Relaxed crystal structures

Mg5Rh14B10 (Fmmm), relaxed in r2SCAN:
{"group": "Fmmm", "cell": {"a": 5.447, "b": 9.438, "c": 28.363}, "sites": [["Mg", "4a", 0, 0, 0], ["Mg", "8i", 0, 0, 0.103], ["Mg", "8i", 0, 0, 0.2073], ["Rh", "8f", 0.25, 0.25, 0.25], ["Rh", "8i", 0, 0, 0.3488], ["Rh", "8i", 0, 0, 0.4492], ["Rh", "16j", 0.25, 0.25, 0.0507], ["Rh", "16j", 0.25, 0.25, 0.1526], ["B", "8h", 0, 0.3355, 0], ["B", "16m", 0, 0.171, 0.398], ["B", "16m", 0, 0.1487, 0.2946]]}

Ra5Rh14B10 (Fmmm), relaxed in r2SCAN:
{"group": "Fmmm", "cell": {"a": 5.763, "b": 10.244, "c": 29.322}, "sites": [["Ra", "4a", 0, 0, 0], ["Ra", "8i", 0, 0, 0.1065], ["Ra", "8i", 0, 0, 0.2152], ["Rh", "8f", 0.25, 0.25, 0.25], ["Rh", "8i", 0, 0, 0.3484], ["Rh", "8i", 0, 0, 0.4498], ["Rh", "16j", 0.25, 0.25, 0.0506], ["Rh", "16j", 0.25, 0.25, 0.1509], ["B", "8h", 0, 0.3324, 0], ["B", "16m", 0, 0.1633, 0.4002], ["B", "16m", 0, 0.1745, 0.3015]]}

Ba5Rh14B10 (Fmmm), relaxed in r2SCAN:
{"group": "Fmmm", "cell": {"a": 5.704, "b": 10.121, "c": 28.979}, "sites": [["Ba", "4a", 0, 0, 0], ["Ba", "8i", 0, 0, 0.1055], ["Ba", "8i", 0, 0, 0.2131], ["Rh", "8f", 0.25, 0.25, 0.25], ["Rh", "8i", 0, 0, 0.3477], ["Rh", "8i", 0, 0, 0.4496], ["Rh", "16j", 0.25, 0.25, 0.0506], ["Rh", "16j", 0.25, 0.25, 0.1509], ["B", "8h", 0, 0.333, 0], ["B", "16m", 0, 0.164, 0.3996], ["B", "16m", 0, 0.1713, 0.3002]]}

Ca5Rh14B10 (Fmmm), relaxed in r2SCAN:
{"group": "Fmmm", "cell": {"a": 5.526, "b": 9.677, "c": 28.683}, "sites": [["Ca", "4a", 0, 0, 0], ["Ca", "8i", 0, 0, 0.1041], ["Ca", "8i", 0, 0, 0.2105], ["Rh", "8f", 0.25, 0.25, 0.25], ["Rh", "8i", 0, 0, 0.3474], ["Rh", "8i", 0, 0, 0.4493], ["Rh", "16j", 0.25, 0.25, 0.0508], ["Rh", "16j", 0.25, 0.25, 0.1519], ["B", "8h", 0, 0.3342, 0], ["B", "16m", 0, 0.1667, 0.3986], ["B", "16m", 0, 0.1609, 0.297]]}
